Relaxed crystal structures

PbBi2Po2S2 (R-3m), relaxed in optB86b-vdW:
{"group": "R-3m", "cell": {"a": 4.301, "c": 40.541}, "sites": [["Pb", "3a", 0, 0, 0], ["Bi", "6c", 0, 0, 0.4168], ["Po", "6c", 0, 0, 0.13], ["S", "6c", 0, 0, 0.2923]]}

PbBi2Te4 (R-3m), relaxed in optB86b-vdW:
{"group": "R-3m", "cell": {"a": 4.47, "c": 41.665}, "sites": [["Pb", "3a", 0, 0, 0], ["Bi", "6c", 0, 0, 0.4284], ["Te", "6c", 0, 0, 0.1359], ["Te", "6c", 0, 0, 0.2867]]}

PbSb2Te4 (R-3m), relaxed in optB86b-vdW:
{"group": "R-3m", "cell": {"a": 4.395, "c": 41.18}, "sites": [["Pb", "3a", 0, 0, 0], ["Sb", "6c", 0, 0, 0.4288], ["Te", "6c", 0, 0, 0.1359], ["Te", "6c", 0, 0, 0.2851]]}

PbBi2Po4 (R-3m), relaxed in optB86b-vdW:
{"group": "R-3m", "cell": {"a": 4.568, "c": 42.294}, "sites": [["Pb", "3a", 0, 0, 0], ["Bi", "6c", 0, 0, 0.4286], ["Po", "6c", 0, 0, 0.1371], ["Po", "6c", 0, 0, 0.2865]]}

PbBi2Te2Se2 (R-3m), relaxed in optB86b-vdW:
{"group": "R-3m", "cell": {"a": 4.33, "c": 40.987}, "sites": [["Pb", "3a", 0, 0, 0], ["Bi", "6c", 0, 0, 0.4221], ["Te", "6c", 0, 0, 0.1319], ["Se", "6c", 0, 0, 0.2897]]}

PbBi2Po2Te2 (R-3m), relaxed in optB86b-vdW:
{"group": "R-3m", "cell": {"a": 4.52, "c": 41.941}, "sites": [["Pb", "3a", 0, 0, 0], ["Bi", "6c", 0, 0, 0.4308], ["Te", "6c", 0, 0, 0.1375], ["Po", "6c", 0, 0, 0.2854]]}
